Relaxed structures: Pnma CaTiO3(010) on I-4 ZnGa2S4(100)

2 cells of CaTiO3(010) on 1 of ZnGa2S4(100), with [100] along [010]; the film is strained by −3.0% and −3.6% in the plane and +2.6% along its normal. The learned potential PET-MAD placed the film on the substrate, for up to three pairs of terminations. DFT then relaxed up to 6 Å on each side of the interface, with the rest of the substrate held and the rest of the film rigid, and the same atoms of each slab alone.

The interface (20 Ca, 14 Ga, 60 O, 28 S, 20 Ti and 7 Zn atoms), relaxed in r2SCAN+rVV10:
149
Lattice="5.2788 0 0 0 10.3367 0 0 0 53.76" pbc="T T F"
S 1.373 1.212 7.4
S 3.924 3.956 7.513
Ga 2.604 2.518 8.641
Zn 0.304 0.399 9.124
Ga 4.95 4.748 9.236
S 1.371 3.785 10.245
S 3.95 6.545 10.153
S 1.383 8.983 10.196
S 3.9 1.396 10.26
Ga 2.666 10.332 11.544
Zn 2.616 5.214 11.579
Ga 0.016 7.769 11.553
S 1.312 1.339 12.817
S 4.01 3.832 12.856
S 3.907 8.981 12.89
S 1.33 6.544 12.952
Zn 0 0 14.195
Ga 2.639 2.584 14.195
Ga 0 5.168 14.195
S 1.26 3.813 15.532
S 3.942 6.524 15.455
S 1.38 8.981 15.498
S 3.976 1.356 15.575
Ga 2.639 0 16.835
Zn 2.639 5.168 16.835
Ga 0 7.753 16.835
S 1.302 1.356 18.094
S 4.019 3.813 18.137
S 1.337 6.524 18.214
S 3.899 8.981 18.172
Zn 0 0 19.474
Ga 2.639 2.584 19.474
Ga 0 5.168 19.474
S 3.947 6.549 20.712
S 1.264 3.83 20.816
S 1.378 8.973 20.769
S 3.969 1.337 20.855
Zn 2.651 5.225 22.087
Ga 5.275 7.761 22.108
Ga 2.622 10.318 22.119
S 1.398 1.368 23.421
S 3.906 3.785 23.396
S 1.328 6.554 23.521
S 3.899 8.958 23.472
Ga 0.319 4.743 24.413
Zn 5.022 0.332 24.547
Ga 2.696 2.537 25.017
S 1.366 3.949 26.143
S 3.958 1.225 26.249
O 2.723 3.101 28.506
O 0.022 5.226 28.521
O 2.71 7.991 28.512
O 0.149 10.095 28.494
Ca 5.082 2.876 28.61
Ca 2.474 10.296 28.614
Ca 2.436 5.388 28.676
Ca 5.072 7.828 28.676
O 3.667 1.132 30.144
O 1.012 1.746 30.176
O 0.996 6.928 30.332
Ti 5.278 0.142 30.365
Ti 2.624 2.723 30.377
O 3.63 6.277 30.352
Ti 5.261 5.322 30.489
Ti 2.626 7.878 30.489
O 4.274 3.705 30.687
O 1.61 4.327 30.679
O 4.255 8.885 30.668
O 1.645 9.501 30.694
Ca 2.853 0.119 32.428
O 5.195 0.462 32.409
O 2.558 2.4 32.408
Ca 0.209 2.742 32.425
Ca 2.84 5.258 32.442
O 5.199 5.64 32.447
O 2.56 7.572 32.446
Ca 0.204 7.953 32.438
O 4.217 3.751 34.084
O 1.575 4.281 34.084
O 4.217 8.919 34.084
O 1.575 9.449 34.084
Ti 5.272 0.144 34.371
Ti 2.635 2.726 34.371
Ti 5.272 5.312 34.371
Ti 2.635 7.895 34.371
O 3.692 1.168 34.66
O 1.053 1.7 34.664
O 3.692 6.337 34.66
O 1.053 6.868 34.664
Ca 2.417 0.192 36.327
Ca 5.06 2.683 36.328
O 2.726 3.087 36.328
O 0.081 4.959 36.328
Ca 2.417 5.361 36.327
Ca 5.06 7.852 36.328
O 2.726 8.255 36.328
O 0.081 10.128 36.328
O 3.691 1.168 37.996
O 1.052 1.699 37.993
O 3.691 6.336 37.996
O 1.052 6.868 37.993
Ti 5.273 0.142 38.281
Ti 2.635 2.725 38.284
Ti 5.273 5.311 38.281
Ti 2.635 7.894 38.284
O 4.215 3.752 38.574
O 1.574 4.28 38.574
O 4.215 8.92 38.574
O 1.574 9.449 38.574
Ca 2.85 0.091 40.237
O 5.186 0.493 40.239
O 2.544 2.363 40.239
Ca 0.21 2.77 40.239
Ca 2.85 5.259 40.237
O 5.186 5.662 40.239
O 2.544 7.531 40.239
Ca 0.21 7.939 40.239
O 4.199 3.756 41.87
O 1.56 4.271 41.87
O 4.199 8.925 41.87
O 1.56 9.44 41.87
Ti 0.007 0.142 42.156
Ti 2.647 2.719 42.157
Ti 0.007 5.31 42.156
Ti 2.647 7.887 42.157
O 3.683 1.162 42.481
O 1.043 1.698 42.482
O 3.683 6.331 42.481
O 1.043 6.866 42.482
O 2.712 3.121 44.116
O 0.073 4.907 44.115
O 2.712 8.289 44.116
O 0.073 10.075 44.115
Ca 2.432 0.245 44.22
Ca 5.071 2.616 44.221
Ca 2.432 5.413 44.22
Ca 5.071 7.785 44.221
O 3.809 1.248 45.793
O 1.171 1.608 45.791
O 3.809 6.417 45.793
O 1.171 6.776 45.791
Ti 5.209 0.037 45.958
Ti 2.569 2.824 45.96
Ti 5.209 5.206 45.958
Ti 2.569 7.992 45.96
O 4.216 3.752 46.364
O 1.576 4.274 46.369
O 4.216 8.92 46.364
O 1.576 9.442 46.369

The strained slab of Pnma CaTiO3(010) alone (20 Ca, 60 O and 20 Ti atoms), relaxed in r2SCAN+rVV10:
100
Lattice="5.2788 0 0 0 10.3367 0 0 0 32" pbc="T T F"
O 2.729 2.951 7.06
O 0.089 5.086 7.061
O 2.728 8.116 7.06
O 0.089 10.249 7.06
Ca 2.448 0.082 7.218
Ca 5.088 2.784 7.219
Ca 2.447 5.253 7.219
Ca 5.087 7.947 7.218
O 3.649 1.112 8.817
O 1.009 1.751 8.817
O 3.648 6.28 8.819
O 1.009 6.92 8.819
Ti 5.27 0.151 8.989
Ti 2.631 2.714 8.991
Ti 5.27 5.32 8.992
Ti 2.631 7.882 8.992
O 4.277 3.704 9.235
O 1.636 4.328 9.235
O 4.277 8.872 9.234
O 1.637 9.497 9.235
Ca 2.85 0.105 10.996
O 5.203 0.462 10.981
O 2.564 2.401 10.98
Ca 0.211 2.759 10.995
Ca 2.849 5.274 10.996
O 5.203 5.632 10.981
O 2.564 7.57 10.98
Ca 0.213 7.93 10.996
O 4.221 3.749 12.64
O 1.58 4.28 12.64
O 4.221 8.917 12.64
O 1.58 9.448 12.64
Ti 5.277 0.142 12.928
Ti 2.64 2.725 12.928
Ti 5.277 5.311 12.928
Ti 2.64 7.893 12.928
O 3.697 1.167 13.217
O 1.058 1.699 13.221
O 3.697 6.335 13.217
O 1.058 6.867 13.221
Ca 2.422 0.191 14.884
Ca 5.065 2.682 14.884
O 2.731 3.086 14.885
O 0.086 4.958 14.885
Ca 2.422 5.359 14.884
Ca 5.065 7.85 14.884
O 2.731 8.254 14.885
O 0.086 10.126 14.885
O 3.696 1.167 16.553
O 1.057 1.698 16.55
O 3.696 6.335 16.553
O 1.057 6.866 16.55
Ti 5.278 0.141 16.838
Ti 2.64 2.724 16.841
Ti 5.278 5.309 16.838
Ti 2.64 7.892 16.841
O 4.22 3.75 17.131
O 1.579 4.279 17.131
O 4.22 8.919 17.131
O 1.579 9.447 17.131
Ca 2.855 0.089 18.794
O 5.191 0.492 18.796
O 2.549 2.361 18.796
Ca 0.214 2.769 18.795
Ca 2.855 5.258 18.794
O 5.191 5.66 18.796
O 2.549 7.53 18.796
Ca 0.214 7.937 18.795
O 4.204 3.755 20.427
O 1.565 4.27 20.427
O 4.204 8.923 20.427
O 1.565 9.438 20.427
Ti 0.012 0.14 20.713
Ti 2.651 2.717 20.713
Ti 0.012 5.309 20.713
Ti 2.651 7.886 20.713
O 3.688 1.161 21.038
O 1.048 1.696 21.039
O 3.688 6.329 21.038
O 1.048 6.865 21.039
O 2.717 3.119 22.673
O 0.077 4.906 22.672
O 2.717 8.287 22.673
O 0.077 10.074 22.672
Ca 2.437 0.243 22.777
Ca 5.075 2.615 22.778
Ca 2.437 5.412 22.777
Ca 5.075 7.783 22.778
O 1.175 1.607 24.348
O 1.175 6.775 24.348
O 3.814 1.247 24.35
O 3.814 6.415 24.35
Ti 5.214 0.036 24.515
Ti 2.574 2.822 24.517
Ti 5.214 5.204 24.515
Ti 2.574 7.991 24.517
O 4.221 3.751 24.921
O 1.581 4.272 24.926
O 4.221 8.919 24.921
O 1.581 9.441 24.926

The interface (20 Ca, 14 Ga, 60 O, 28 S, 20 Ti and 7 Zn atoms), relaxed in r2SCAN+rVV10:
149
Lattice="5.2788 0 0 0 10.3367 0 0 0 53.76" pbc="T T F"
S 1.373 1.212 7.417
S 3.924 3.956 7.53
Ga 2.604 2.518 8.658
Zn 0.304 0.399 9.141
Ga 4.95 4.748 9.253
S 3.95 6.545 10.17
S 1.383 8.983 10.214
S 3.9 1.396 10.277
S 1.371 3.785 10.262
Zn 2.616 5.214 11.596
Ga 0.016 7.769 11.57
Ga 2.666 10.332 11.561
S 1.312 1.339 12.834
S 4.01 3.832 12.873
S 3.907 8.981 12.907
S 1.33 6.544 12.969
Zn 0 0 14.212
Ga 2.639 2.584 14.212
Ga 0 5.168 14.212
S 1.26 3.813 15.549
S 3.942 6.524 15.472
S 1.38 8.981 15.515
S 3.976 1.356 15.592
Ga 2.639 0 16.852
Zn 2.639 5.168 16.852
Ga 0 7.753 16.852
S 1.302 1.356 18.111
S 4.019 3.813 18.154
S 1.337 6.524 18.231
S 3.899 8.981 18.189
Zn 0 0 19.491
Ga 2.639 2.584 19.491
Ga 0 5.168 19.491
S 3.938 6.53 20.732
S 1.264 3.828 20.832
S 1.382 8.982 20.782
S 3.966 1.34 20.873
Zn 2.66 5.199 22.121
Ga 5.265 7.769 22.101
Ga 2.618 10.326 22.146
S 1.368 1.408 23.411
S 3.906 3.767 23.466
S 1.324 6.566 23.518
S 3.902 8.958 23.469
Ga 0.289 4.802 24.441
Zn 5.045 0.337 24.559
Ga 2.659 2.488 25.085
S 1.419 4.034 26.117
S 3.715 0.934 26.203
O 4.84 8.137 28.437
O 2.189 2.436 28.535
O 2.201 7.597 28.464
O 4.824 2.975 28.598
Ti 3.859 1.485 28.867
Ti 1.214 3.918 28.909
Ti 3.853 6.702 28.926
Ti 1.213 9.039 28.931
O 5.255 0.282 29.096
O 2.625 5.113 29.11
O 5.258 5.485 29.075
O 2.598 10.256 29.126
Ca 1.349 1.32 30.643
Ca 3.992 4.071 30.654
Ca 1.364 6.446 30.679
Ca 3.999 9.296 30.681
O 3.703 1.776 30.768
O 1.08 3.619 30.769
O 3.718 7.009 30.759
O 1.057 8.722 30.762
O 0.1 0.378 32.389
O 2.74 5.021 32.394
O 0.097 5.557 32.407
O 2.734 10.175 32.414
Ti 3.772 1.41 32.701
Ti 1.135 3.992 32.72
Ti 3.776 6.577 32.727
Ti 1.134 9.16 32.726
O 2.214 2.441 33.016
O 4.854 2.961 33.011
O 2.214 7.602 33.018
O 4.854 8.13 33.027
O 3.872 1.049 34.653
Ca 0.928 1.457 34.652
Ca 3.565 3.946 34.65
O 1.23 4.348 34.652
O 3.872 6.218 34.653
Ca 0.928 6.625 34.652
Ca 3.565 9.114 34.65
O 1.23 9.517 34.652
O 2.199 2.437 36.318
O 4.841 2.968 36.318
O 2.199 7.605 36.318
O 4.841 8.136 36.318
Ti 3.781 1.413 36.606
Ti 1.143 3.999 36.606
Ti 3.781 6.581 36.606
Ti 1.143 9.167 36.606
O 0.084 0.387 36.898
O 2.724 5.023 36.894
O 0.084 5.555 36.898
O 2.724 10.191 36.894
Ca 1.355 1.37 38.562
O 3.69 1.774 38.563
O 1.056 3.646 38.563
Ca 3.999 4.047 38.561
Ca 1.355 6.538 38.562
O 3.69 6.942 38.563
O 1.056 8.814 38.563
Ca 3.999 9.216 38.561
O 0.085 0.386 40.227
O 2.725 5.023 40.23
O 0.085 5.554 40.227
O 2.725 10.191 40.23
Ti 3.781 1.412 40.518
Ti 1.143 3.997 40.516
Ti 3.781 6.58 40.518
Ti 1.143 9.165 40.516
O 2.201 2.438 40.808
O 4.842 2.967 40.809
O 2.201 7.607 40.808
O 4.842 8.135 40.809
Ca 0.931 1.444 42.447
Ca 3.571 3.965 42.446
Ca 0.931 6.612 42.447
Ca 3.571 9.133 42.446
O 3.86 1.087 42.453
O 1.221 4.321 42.453
O 3.86 6.255 42.453
O 1.221 9.49 42.453
O 2.147 2.396 44.198
O 4.787 3.013 44.198
O 2.147 7.564 44.198
O 4.787 8.181 44.198
Ti 3.788 1.403 44.45
Ti 1.15 4.006 44.448
Ti 3.788 6.572 44.45
Ti 1.15 9.174 44.448
O 0.123 0.433 44.628
O 2.763 4.975 44.625
O 0.123 5.601 44.628
O 2.763 10.144 44.625
Ca 1.335 1.471 46.222
Ca 3.976 3.938 46.22
Ca 1.335 6.639 46.222
Ca 3.976 9.106 46.22
O 3.684 1.646 46.373
O 1.047 3.765 46.373
O 3.684 6.814 46.373
O 1.047 8.934 46.373

The strained slab of Pnma CaTiO3(010) alone (20 Ca, 60 O and 20 Ti atoms), relaxed in r2SCAN+rVV10:
100
Lattice="5.2788 0 0 0 10.3367 0 0 0 32" pbc="T T F"
O 2.197 2.429 7.066
O 4.837 2.953 7.065
O 2.198 7.599 7.064
O 4.836 8.123 7.066
Ti 3.846 1.5 7.471
Ti 1.206 3.882 7.47
Ti 3.846 6.67 7.471
Ti 1.207 9.05 7.471
O 2.605 5.098 7.649
O 5.244 5.453 7.649
O 2.606 10.265 7.649
O 5.246 0.285 7.65
Ca 1.348 1.292 9.209
Ca 3.987 4.091 9.208
Ca 1.348 6.46 9.209
Ca 3.988 9.26 9.21
O 3.708 1.8 9.317
O 1.069 3.582 9.317
O 3.708 6.969 9.317
O 1.07 8.75 9.317
O 0.098 0.376 10.953
O 2.737 5.005 10.955
O 0.098 5.545 10.954
O 2.737 10.174 10.955
Ti 3.769 1.399 11.275
Ti 1.129 3.985 11.273
Ti 3.769 6.567 11.275
Ti 1.13 9.153 11.274
O 2.214 2.43 11.572
O 4.854 2.951 11.572
O 2.214 7.599 11.572
O 4.854 8.12 11.572
O 3.871 1.041 13.204
Ca 0.926 1.448 13.204
Ca 3.564 3.937 13.202
O 1.229 4.34 13.204
O 3.871 6.209 13.204
Ca 0.926 6.617 13.204
Ca 3.564 9.105 13.202
O 1.229 9.508 13.204
O 2.198 2.428 14.87
O 4.839 2.959 14.87
O 2.198 7.597 14.87
O 4.839 8.127 14.87
Ti 3.779 1.404 15.158
Ti 1.142 3.99 15.158
Ti 3.779 6.572 15.158
Ti 1.142 9.158 15.158
O 2.722 5.014 15.447
O 2.722 10.183 15.447
O 0.083 0.378 15.45
O 0.083 5.546 15.45
Ca 1.354 1.361 17.114
O 3.689 1.765 17.115
O 1.055 3.637 17.115
Ca 3.997 4.038 17.113
Ca 1.354 6.529 17.114
O 3.689 6.933 17.115
O 1.055 8.806 17.115
Ca 3.997 9.207 17.113
O 0.083 0.377 18.78
O 2.724 5.014 18.782
O 0.083 5.545 18.78
O 2.724 10.182 18.782
Ti 3.78 1.403 19.07
Ti 1.141 3.988 19.067
Ti 3.78 6.571 19.07
Ti 1.141 9.157 19.067
O 2.2 2.43 19.36
O 4.841 2.958 19.361
O 2.2 7.598 19.36
O 4.841 8.127 19.361
O 3.859 1.078 21.005
Ca 0.929 1.435 21
Ca 3.57 3.956 20.998
O 1.22 4.313 21.005
O 3.859 6.246 21.005
Ca 0.929 6.603 21
Ca 3.57 9.124 20.998
O 1.22 9.481 21.005
O 2.146 2.387 22.75
O 2.146 7.555 22.75
O 4.785 3.004 22.75
O 4.785 8.172 22.75
Ti 3.787 1.395 23.002
Ti 1.148 3.997 23
Ti 3.787 6.563 23.002
Ti 1.148 9.166 23
O 0.122 0.424 23.18
O 2.762 4.966 23.177
O 0.122 5.592 23.18
O 2.762 10.135 23.177
Ca 1.333 1.462 24.774
Ca 3.974 3.929 24.772
Ca 1.333 6.63 24.774
Ca 3.974 9.098 24.772
O 3.683 1.637 24.925
O 1.045 3.757 24.925
O 3.683 6.806 24.925
O 1.045 8.925 24.925
